Relaxed surfaces of CeRu3B2 (P6/mmm)

Miller indices refer to the conventional cell with roughly a = 5.5 Å, c = 3.0 Å. A slab's termination, or an adsorbate's site, needn't be the most stable one. Unless it was free, the lattice is the bulk crystal's, which may come from another functional.

A (10-10) slab (6 B, 3 Ce and 9 Ru atoms), relaxed in r2SCAN with the first 6 atoms held:
18
Lattice="2.9978 0 0 0 5.5106 0 0 0 28.3062" pbc="T T F"
Ru 1.499 0 12.562
Ce 0 2.755 12.562
B 0 0 14.153
Ru 1.499 1.378 14.948
Ru 1.499 4.133 14.948
B 0 2.755 15.744
Ru 1.499 2.755 7.75
Ce 0 0 8.124
B 0 2.755 9.221
Ru 1.499 1.388 10.157
Ru 1.499 4.122 10.157
B 0 0 10.995
Ce 0 0 17.299
Ru 1.499 2.755 17.344
B 0 2.755 18.93
Ru 1.499 1.388 19.725
Ru 1.499 4.123 19.725
B 0 0 20.059

A (11-21) slab (24 B, 12 Ce and 36 Ru atoms), relaxed in r2SCAN:
72
Lattice="8.1433 0 0 0 9.5446 0 0 0 27.7516" pbc="T T F"
Ru 7.648 0 8.045
Ce 3.9 0 8.709
Ce 7.86 4.772 8.716
B 0.542 1.632 8.8
B 4.634 2.952 8.808
B 4.634 6.593 8.808
B 0.542 7.912 8.8
Ru 6.581 2.227 8.912
Ru 2.618 2.484 8.927
Ru 2.618 7.06 8.927
Ru 6.581 7.317 8.912
Ru 5.476 4.772 9.607
Ru 1.579 0 9.763
Ce 6.498 0 10.844
B 2.594 1.64 10.839
Ru 0.558 2.382 10.824
B 6.648 3.126 10.814
B 6.648 6.418 10.814
Ru 0.558 7.162 10.824
B 2.594 7.905 10.839
Ru 4.627 2.448 10.89
Ce 2.321 4.772 10.864
Ru 4.627 7.097 10.89
Ru 3.699 0 11.839
Ru 7.727 4.772 11.794
Ce 4.781 4.772 12.745
Ce 0.753 0 12.777
B 4.771 1.586 12.877
Ru 2.731 2.372 12.877
Ru 6.826 2.389 12.861
B 0.687 3.168 12.869
B 0.687 6.377 12.869
Ru 2.731 7.172 12.877
Ru 6.826 7.155 12.861
B 4.771 7.958 12.877
Ru 5.878 0 13.89
Ru 1.771 4.772 13.861
B 6.962 1.605 14.883
Ru 0.823 2.383 14.891
Ru 4.918 2.4 14.875
B 2.878 3.186 14.874
B 2.878 6.359 14.874
Ru 4.918 7.145 14.875
Ru 0.823 7.162 14.891
B 6.962 7.94 14.883
Ce 2.869 0 15.006
Ce 6.896 4.772 14.975
Ru 3.95 4.772 15.913
Ru 8.065 0 15.957
Ce 5.328 0 16.888
B 1.002 1.646 16.937
Ru 3.022 2.325 16.861
Ru 7.091 2.39 16.928
B 5.055 3.133 16.912
Ce 1.151 4.772 16.908
B 5.055 6.412 16.912
Ru 3.022 7.22 16.861
Ru 7.091 7.155 16.928
B 1.002 7.899 16.937
Ru 6.07 4.772 17.988
Ru 2.173 0 18.145
Ru 5.031 2.288 18.825
Ru 1.068 2.545 18.84
Ru 1.068 7 18.84
Ru 5.031 7.257 18.825
B 3.015 1.821 18.944
B 3.015 7.724 18.944
Ce 7.932 0 19.036
B 7.107 3.14 18.951
Ce 3.749 4.772 19.043
B 7.107 6.405 18.951
Ru 0.001 4.772 19.707

A (20-21) slab (24 B, 12 Ce and 36 Ru atoms), relaxed in r2SCAN:
72
Lattice="5.5106 0 0 0 15.326 0 0 0 26.7816" pbc="T T F"
Ce 0 14.431 7.758
B 2.755 3.561 8.526
B 0 11.164 8.47
Ru 2.755 1.451 8.778
Ru 0 9.115 8.828
Ru 1.461 12.748 8.819
Ru 4.049 12.748 8.819
Ru 1.313 5.104 8.9
Ru 4.197 5.104 8.9
B 2.755 14.562 8.894
B 0 6.812 9.079
Ce 2.755 9.442 9.367
Ce 0 2.04 9.713
B 2.755 5.697 10.303
B 0 13.348 10.331
Ru 1.38 15.034 10.532
Ru 4.131 15.034 10.532
Ru 2.755 3.561 10.643
Ru 1.396 7.406 10.551
Ru 4.115 7.406 10.551
Ru 0 11.234 10.622
B 2.755 1.4 10.854
B 0 9.056 10.895
Ce 0 4.666 11.45
Ce 2.755 12.147 11.56
B 0 0.368 12.137
B 2.755 8.037 12.174
Ru 1.382 9.693 12.441
Ru 4.128 9.693 12.441
Ru 0 13.549 12.445
Ru 1.378 2.035 12.459
Ru 4.133 2.035 12.459
Ru 2.755 5.907 12.473
B 2.755 3.713 12.782
B 0 11.38 12.771
Ce 2.755 14.704 13.344
Ce 0 7.031 13.438
B 0 2.697 13.999
B 2.755 10.356 14.011
Ru 0 0.502 14.309
Ru 1.377 4.375 14.323
Ru 4.133 4.375 14.323
Ru 2.755 8.186 14.336
Ru 1.373 12.042 14.341
Ru 4.137 12.042 14.341
B 2.755 6.042 14.645
B 0 13.699 14.608
Ce 0 9.589 15.221
Ce 2.755 1.744 15.331
B 0 5.01 15.928
B 2.755 12.68 15.886
Ru 0 2.849 16.138
Ru 1.375 6.701 16.249
Ru 4.135 6.701 16.249
Ru 2.755 10.502 16.159
Ru 1.359 14.33 16.23
Ru 4.151 14.33 16.23
B 0 0.713 16.479
B 2.755 8.387 16.451
Ce 2.755 4.37 17.068
Ce 0 12.294 17.415
B 2.755 14.924 17.702
Ru 1.442 1.305 17.882
Ru 4.069 1.305 17.882
B 0 7.174 17.888
Ru 0 4.959 18.004
Ru 1.294 8.988 17.962
Ru 4.217 8.988 17.962
Ru 2.755 12.621 17.954
B 0 2.849 18.255
B 2.755 10.572 18.312
Ce 2.755 7.304 19.023

A (11-20) slab (10 B, 5 Ce and 15 Ru atoms), relaxed in r2SCAN:
30
Lattice="2.9978 0 0 0 9.5446 0 0 0 29.3565" pbc="T T F"
Ru 1.499 7.423 7.917
B 0 6.479 9.038
Ru 1.499 4.816 9.071
Ce 0 9.335 9.392
B 0 3.454 9.478
Ru 1.499 2.374 10.454
Ru 1.499 7.03 10.591
B 0 1.541 11.892
B 0 7.871 11.931
Ru 1.499 9.498 11.866
Ce 0 4.762 12.001
Ru 1.499 2.336 13.272
Ru 1.499 7.142 13.322
B 0 3.117 14.678
Ru 1.499 4.726 14.678
B 0 6.317 14.678
Ce 0 9.519 14.678
Ru 1.499 7.142 16.034
Ru 1.499 2.336 16.084
Ce 0 4.762 17.355
B 0 7.871 17.425
B 0 1.541 17.465
Ru 1.499 9.498 17.491
Ru 1.499 7.03 18.766
Ru 1.499 2.374 18.902
B 0 3.454 19.878
Ce 0 9.335 19.965
Ru 1.499 4.816 20.285
B 0 6.479 20.319
Ru 1.499 7.423 21.439

A (10-11) slab (20 B, 10 Ce and 30 Ru atoms), relaxed in r2SCAN:
60
Lattice="5.5106 0 0 0 11.2715 0 0 0 28.2724" pbc="T T F"
Ru 2.755 1.121 8.014
B 2.755 3.083 8.352
B 0 8.832 8.434
Ce 0 1.146 8.696
Ce 2.755 6.65 8.833
Ru 1.418 10.131 9.135
Ru 4.093 10.131 9.135
Ru 1.321 4.454 9.178
Ru 4.19 4.454 9.178
B 2.755 0.403 9.947
B 0 5.978 9.897
Ru 0 8.029 10.273
Ru 2.755 2.474 10.417
B 0 10.203 10.74
B 2.755 4.567 10.791
Ce 0 3.078 11.54
Ce 2.755 8.749 11.492
Ru 1.372 0.404 11.617
Ru 4.138 0.404 11.617
Ru 1.381 6.054 11.602
Ru 4.13 6.054 11.602
B 2.755 1.863 12.469
B 0 7.499 12.451
Ru 2.755 4.016 12.889
Ru 0 9.632 12.853
B 0 0.497 13.298
B 2.755 6.142 13.298
Ru 1.378 1.966 14.136
Ru 4.133 1.966 14.136
Ce 0 4.797 14.145
Ru 1.378 7.602 14.136
Ru 4.133 7.602 14.136
Ce 2.755 10.406 14.127
B 2.755 3.435 14.975
B 0 9.062 14.975
Ru 2.755 5.572 15.419
Ru 0 11.187 15.384
B 0 2.069 15.803
B 2.755 7.704 15.821
Ce 2.755 0.854 16.732
Ru 1.383 3.527 16.655
Ru 4.128 3.527 16.655
Ru 1.375 9.149 16.67
Ru 4.136 9.149 16.67
Ce 0 6.454 16.781
B 2.755 5 17.532
B 0 10.636 17.482
Ru 0 1.457 17.855
Ru 2.755 7.174 18
B 0 3.529 18.326
B 2.755 9.225 18.375
Ru 1.338 5.072 19.137
Ru 4.173 5.072 19.137
Ru 1.434 10.749 19.095
Ru 4.076 10.749 19.095
Ce 0 8.553 19.44
Ce 2.755 2.785 19.576
B 2.755 6.371 19.839
B 0 0.848 19.921
Ru 0 2.811 20.258

A (21-31) slab (28 B, 14 Ce and 42 Ru atoms), relaxed in r2SCAN:
84
Lattice="6.2732 0 0 0.8894 16.2622 0 0 0 26.3989" pbc="T T F"
B 1.352 14.444 8.171
Ru 3.265 15.102 8.151
B 6.227 6.491 8.326
Ru 5.986 0.165 8.608
Ce 2.706 3.49 8.581
Ru 5.952 4.481 8.63
Ce 3.021 12.049 8.607
Ru 6.191 8.498 8.703
Ru 6.33 12.871 8.704
B 5.347 2.219 9.009
B 5.718 10.724 9.001
Ru 3.896 9.617 9.349
Ru 3.546 1.159 9.436
B 1.54 0.199 9.57
B 1.758 8.511 9.6
Ru 1.003 2.282 9.946
Ru 1.372 10.623 9.935
Ru 1.259 6.451 9.96
Ce 4.15 6.138 10.141
Ce 4.609 14.393 10.323
Ru 1.553 14.617 10.305
B 0.499 4.397 10.501
B 0.829 12.638 10.661
Ru 4.863 3.325 10.865
Ru 5.247 11.568 10.946
B 3.321 10.573 11.145
B 2.959 2.325 11.156
Ru 2.402 4.421 11.524
Ce 5.734 8.489 11.54
Ru 2.63 8.572 11.539
Ce 5.287 0.315 11.694
Ru 2.117 0.437 11.741
Ru 2.79 12.601 11.714
B 1.898 6.529 12.061
Ru 6.266 5.526 12.309
B 2.301 14.678 12.302
B 4.345 4.488 12.624
Ru 6.661 13.647 12.559
B 4.726 12.665 12.773
Ru 3.826 6.592 13.077
Ce 0.445 2.529 13.199
Ru 3.581 2.529 13.199
Ce 0.889 10.66 13.199
Ru 4.026 10.66 13.199
Ru 4.226 14.729 13.322
B 3.326 8.656 13.626
B 2.818 0.571 13.775
Ru 1.392 7.674 13.84
B 5.751 6.643 14.097
Ru 1.786 15.794 14.09
B 6.154 14.792 14.338
Ru 5.045 4.621 14.658
Ce 1.876 4.743 14.705
Ru 5.262 8.72 14.685
Ru 4.76 0.637 14.875
Ru 5.422 12.748 14.86
Ce 2.318 12.832 14.859
B 4.204 2.733 15.243
B 4.731 10.748 15.254
Ru 2.3 1.733 15.533
Ru 2.805 9.753 15.452
B 0.95 8.683 15.738
B 0.39 0.662 15.898
Ru 6.499 6.704 16.094
Ce 3.443 6.927 16.076
Ce 3.902 15.182 16.258
Ru 6.793 14.869 16.439
Ru 6.159 2.776 16.453
Ru 6.68 10.698 16.464
B 5.622 4.859 16.829
B 6.294 12.81 16.798
Ru 3.617 3.899 16.963
Ru 4.156 11.704 17.05
B 1.816 2.839 17.39
B 2.334 10.596 17.398
Ru 1.722 8.45 17.695
Ru 1.861 12.822 17.696
Ru 1.211 0.577 17.769
Ce 4.457 1.569 17.818
Ru 1.177 4.893 17.791
Ce 5.031 9.271 17.792
B 1.825 14.829 18.073
Ru 4.787 6.218 18.248
B 0.427 6.877 18.228

A (30-31) slab (32 B, 16 Ce and 48 Ru atoms), relaxed in r2SCAN:
96
Lattice="10.5473 0 0 -2.8791 10.6385 0 0 0 26.8215" pbc="T T F"
Ru -0.797 8.625 7.875
Ce 1.687 0.22 8.303
Ru 6.611 5.981 8.498
B 7.805 7.805 8.497
Ru 7.939 0.53 8.56
B 5.284 4.359 8.561
Ce 0.444 5.622 8.553
B 3.83 9.323 8.621
B 8.973 2.281 8.717
Ru 7.141 3.19 8.71
Ru 5.759 8.425 8.793
Ru 3.355 3.83 9.208
Ru 1.84 9.124 9.179
Ru -0.015 1.311 9.751
B 1.244 3.107 9.811
Ru -0.797 3.921 9.824
Ru -1.52 6.624 9.802
Ce 4.82 1.205 9.923
B 7.689 4.857 9.865
Ce 3.432 6.577 9.948
B -0.249 8.44 9.888
B 6.24 10.149 9.904
Ru -2.332 9.206 10.075
Ru 5.71 4.458 10.637
Ru 4.22 9.775 10.668
Ru 2.446 2 11.157
B 3.72 3.839 11.242
Ru 1.004 7.328 11.208
B 1.148 0.282 11.348
Ce 7.532 2.014 11.306
Ru 1.655 4.653 11.274
B -0.285 5.577 11.336
B 2.258 9.153 11.266
Ru 0.219 9.97 11.339
Ce 6.099 7.372 11.354
Ru 8.292 5.05 11.966
Ru 6.811 10.463 12
B 3.666 1 12.723
Ru 4.971 2.737 12.658
B 6.254 4.54 12.707
Ru 4.229 5.396 12.725
B 2.234 6.266 12.709
Ce -1.771 8.029 12.736
Ru 3.496 8.046 12.704
B 4.792 9.853 12.718
Ru 5.626 0.075 12.758
Ce -0.405 2.773 12.825
Ru 1.657 0.501 13.412
Ru 0.253 5.725 13.41
Ce 2.315 3.453 13.996
Ru 8.228 0.83 14.097
B 6.203 1.686 14.114
B 8.791 5.226 14.099
Ru 6.831 6.151 14.064
B 4.786 7.011 14.104
Ce 0.802 8.835 14.085
Ru 6.082 8.818 14.118
B 7.345 10.598 14.113
Ru 7.486 3.489 14.163
Ru 2.768 6.401 14.822
Ru 4.165 1.176 14.856
B 2.195 0.648 15.485
Ru 0.255 1.573 15.547
Ce 4.925 4.212 15.516
B 0.762 5.944 15.473
Ru -1.188 6.895 15.483
Ce 3.479 9.492 15.468
B 8.738 2.387 15.579
B 7.321 7.711 15.555
Ru -1.973 9.536 15.613
Ru -0.536 4.226 15.664
Ru 6.747 1.767 16.185
Ru 5.359 7.089 16.154
Ru 1.363 7.658 16.747
Ce 7.638 5.021 16.899
B 3.338 6.715 16.917
B -0.72 8.424 16.934
Ce 6.146 10.287 16.874
B 4.768 1.369 16.956
Ru 2.707 2.305 16.998
B 0.666 3.119 17.01
Ru 0.551 10.241 17.02
Ru 1.925 4.915 17.071
Ru 9.102 2.396 17.614
Ru 7.738 7.74 17.643
Ru 3.819 8.439 18.028
Ru 5.316 3.036 18.111
B 3.484 3.945 18.104
B 5.749 7.542 18.201
Ru 5.846 0.245 18.323
Ce 1.466 0.604 18.268
B 7.173 1.866 18.261
Ru 4.518 5.696 18.261
B 1.773 9.059 18.324
Ce 0.223 6.006 18.519
Ru -0.172 8.239 18.947
